Relaxed point defects in TeSr2Sb2MgCd (R3m)

Each is one defect in a periodic cell, named by the atoms that it adds and removes. Nearby atoms may have rearranged, and its site needn't be the most stable one. Unless it was free, the lattice is the bulk crystal's, which may come from another functional.

One Te vacancy (Cd9Mg9Sb18Sr18Te8), relaxed in r2SCAN+rVV10:
62
Lattice="-2.3548 -6.7977 11.6782 -2.3548 1.3595 -23.3565 16.4835 6.7977 -11.6782" pbc="T T T"
Cd 9.419 5.436 -28.207
Sb 7.076 4.072 -27.262
Sb 11.772 4.077 -27.263
Sr 4.715 2.719 -25.284
Sr 9.456 2.698 -25.255
Te 9.424 5.433 -23.358
Sr 11.776 4.038 -21.464
Sr 7.063 4.08 -21.436
Sb 9.422 2.717 -19.455
Sb 4.706 2.721 -19.441
Mg 2.352 1.36 -18.496
Mg 7.067 1.36 -18.514
Mg 11.774 1.36 -18.509
Mg 14.124 5.437 -18.512
Cd -2.352 -1.365 -16.514
Cd 2.353 -1.358 -16.499
Cd 4.709 2.72 -16.511
Cd 9.421 2.718 -16.522
Sb -0.01 -2.728 -15.567
Sb 2.358 1.373 -15.567
Sb 7.067 1.356 -15.592
Sb 11.776 1.358 -15.589
Sb 14.129 5.441 -15.585
Sr -2.394 -4.099 -13.577
Sr 0.002 -0.001 -13.604
Sr 4.712 -0.005 -13.605
Sr 9.419 0.001 -13.606
Sr 11.773 4.078 -13.606
Te -2.359 -1.365 -11.683
Te 2.356 -1.36 -11.68
Te 9.417 2.72 -11.683
Sr 0.001 -2.72 -9.76
Sr 2.356 1.36 -9.76
Sr 7.061 1.364 -9.758
Sr 11.773 1.36 -9.762
Sr 14.165 5.457 -9.786
Sb -2.358 -4.081 -7.769
Sb -0.002 0.001 -7.766
Sb 4.706 0.002 -7.762
Sb 9.418 -0.011 -7.783
Sb 11.783 4.086 -7.783
Mg 2.353 -1.358 -6.826
Mg 7.065 -1.361 -6.836
Mg 9.42 2.719 -6.835
Mg 14.128 2.724 -6.834
Cd 9.421 0.001 -4.851
Cd -2.349 -4.078 -4.835
Cd 0 0 -4.839
Cd 4.709 0 -4.832
Sb 2.354 -1.359 -3.897
Sb 7.068 -1.36 -3.914
Sr -0.002 -2.675 -1.898
Sr 4.713 -2.721 -1.93
Te -2.352 -4.072 -0.004
Te 2.351 -4.072 -0.007
Te 4.702 0 -0.007
Te 9.426 -0.002 -0.001
Sr 7.059 -1.359 1.92
Sr 2.322 -1.341 1.896
Sb 0.001 -2.716 3.909
Sb 4.699 -2.713 3.916
Mg 2.353 -4.076 4.861
